Relaxed structures: GaAs0.6875P0.3125/Hg0.1875Zn0.375Mg0.4375S on Ge(110)

Each layer is strained to the substrate's lattice, and an alloy is one quasirandom cell.

Bulk Hg0.1875Zn0.375Mg0.4375S, strained in its (110) plane (3 Hg, 7 Mg, 16 S and 6 Zn atoms), relaxed in r2SCAN+rVV10:
32
Lattice="7.9903 0 0 0 11.3 0 0 0 7.8128" pbc="T T T"
S 6.141 4.288 0.954
Hg 3.974 5.644 1.003
Zn 0.031 5.699 1.009
S 1.987 9.646 0.976
S 6.004 9.711 1.035
Hg 0.027 11.278 1.012
Hg 3.968 11.266 1.002
S 1.862 4.217 1.054
Mg 6.021 2.895 2.934
S 0.003 7.064 2.946
S 0.061 1.522 3.023
S 3.93 1.573 3
Zn 1.967 2.885 2.977
S 3.999 7.217 3.003
Zn 1.969 8.405 2.963
Zn 6.025 8.418 2.965
S 1.948 4.305 4.844
S 5.987 9.846 4.826
Mg 0.004 11.217 4.849
Mg 3.952 11.239 4.841
S 6.058 4.375 4.871
Zn 0.033 5.671 4.862
Mg 3.987 5.673 4.861
S 1.972 9.772 4.884
S 7.976 1.437 6.742
S 3.982 1.488 6.748
Mg 1.952 2.859 6.831
Mg 6.007 2.866 6.788
S 0.082 6.987 6.834
S 3.946 7.155 6.764
Zn 1.973 8.39 6.806
Mg 6.046 8.393 6.801

A superlattice of the two layers (22 As, 32 Ga, 6 Hg, 14 Mg, 10 P, 32 S and 12 Zn atoms), relaxed in r2SCAN:
128
Lattice="7.9903 0 0 0 11.3 0 0 0 31.3168" pbc="T T T"
As 2.001 4.333 0.938
As 5.984 4.359 0.934
As 1.988 9.938 0.921
Ga 7.945 -0.001 1.041
Ga 0.01 5.724 0.996
P 5.992 9.979 0.989
Ga 4.032 11.298 0.994
Ga 3.98 5.738 1.068
As 3.995 1.523 2.904
Ga 1.999 2.959 2.934
Ga 5.988 2.967 2.924
As 7.98 7.253 2.913
As 7.986 1.529 2.951
As 4.001 7.258 2.981
Ga 1.992 8.662 2.993
Ga 5.994 8.704 2.973
Ga 3.997 0.066 4.879
Ga 7.987 0.091 4.948
As 1.998 4.377 4.927
As 5.991 4.373 4.918
Ga 7.983 5.79 4.874
P 1.997 10.038 4.926
P 5.992 10.038 4.942
Ga 4.002 5.814 4.957
As 4.001 1.531 6.84
P 7.983 1.524 6.85
P 4.003 7.245 6.848
As 7.985 7.239 6.841
Ga 2.042 8.611 6.828
Ga 1.949 2.903 6.875
Ga 6.04 2.912 6.861
Ga 5.952 8.643 6.872
Ga 4.042 0.094 8.802
Ga 7.944 0.121 8.754
As 2.001 4.384 8.83
As 5.99 4.386 8.821
Ga 0.001 5.808 8.821
Ga 3.995 5.838 8.753
As 1.996 10.037 8.824
P 5.995 10.033 8.819
As 4.004 7.263 10.749
As 4.005 1.507 10.786
As 7.982 1.524 10.759
Ga 2.007 2.934 10.804
Ga 5.985 2.952 10.805
As 7.985 7.256 10.798
Ga 6.001 8.705 10.804
Ga 1.993 8.67 10.857
Ga 0 0.092 12.747
Ga 3.998 5.827 12.717
Ga 3.999 0.062 12.76
As 1.999 4.397 12.774
As 5.994 4.403 12.768
Ga 0 5.81 12.756
P 1.99 10.038 12.82
P 6.005 10.033 12.801
P 0.002 1.561 14.593
P 3.995 7.271 14.559
As 4.001 1.579 14.666
Ga 1.943 2.908 14.714
Ga 6.054 2.914 14.692
Ga 1.994 8.534 14.678
Ga 6.004 8.526 14.667
As 0.009 7.111 14.792
Hg 0.015 0.033 16.499
Hg 3.966 5.737 16.454
Hg 3.983 11.284 16.634
S 1.896 4.104 16.731
S 6.102 4.158 16.661
Zn 0.018 5.594 16.717
S 1.985 9.62 16.749
S 6.008 9.631 16.724
Zn 6.016 8.258 18.64
S 0.054 1.37 18.724
Zn 1.963 2.715 18.667
Mg 6.016 2.723 18.654
S 0.002 6.916 18.682
S 3.997 7.049 18.69
Zn 1.977 8.249 18.674
S 3.93 1.442 18.789
S 1.934 4.16 20.524
Mg 3.972 5.51 20.546
S 5.999 9.701 20.503
Mg 0.019 11.075 20.544
S 6.052 4.228 20.57
Zn 0.023 5.529 20.587
S 1.983 9.633 20.587
Mg 3.969 11.089 20.579
S 7.988 1.284 22.448
S 4.001 1.344 22.474
Mg 1.969 2.701 22.494
Mg 6.026 2.72 22.485
S 0.068 6.854 22.542
S 3.941 6.995 22.456
Zn 1.972 8.244 22.49
Mg 6.027 8.255 22.479
S 1.865 4.063 24.529
S 6.141 4.132 24.462
Zn 0.03 5.541 24.505
Hg 3.978 5.502 24.522
S 1.989 9.502 24.477
S 5.999 9.559 24.536
Hg 0.024 11.135 24.538
Hg 3.97 11.125 24.531
Mg 6.02 2.749 26.438
S 0.004 6.909 26.441
Zn 1.972 8.247 26.444
S 3.929 1.441 26.537
Zn 1.962 2.752 26.454
Zn 6.022 8.257 26.458
S 0.057 1.378 26.571
S 3.999 7.047 26.556
S 1.941 4.164 28.327
S 1.991 9.639 28.338
S 5.998 9.71 28.303
Mg 3.971 11.077 28.332
S 6.046 4.232 28.368
Zn 0.023 5.537 28.36
Mg 3.973 5.538 28.449
Mg 0.022 11.068 28.391
S 4.006 1.265 30.304
Mg 1.985 2.686 30.27
Mg 6.001 2.719 30.272
S 0.059 6.967 30.278
Mg 6.005 8.376 30.348
S 7.974 1.259 30.352
S 3.934 7.032 30.403
Zn 1.976 8.391 30.352
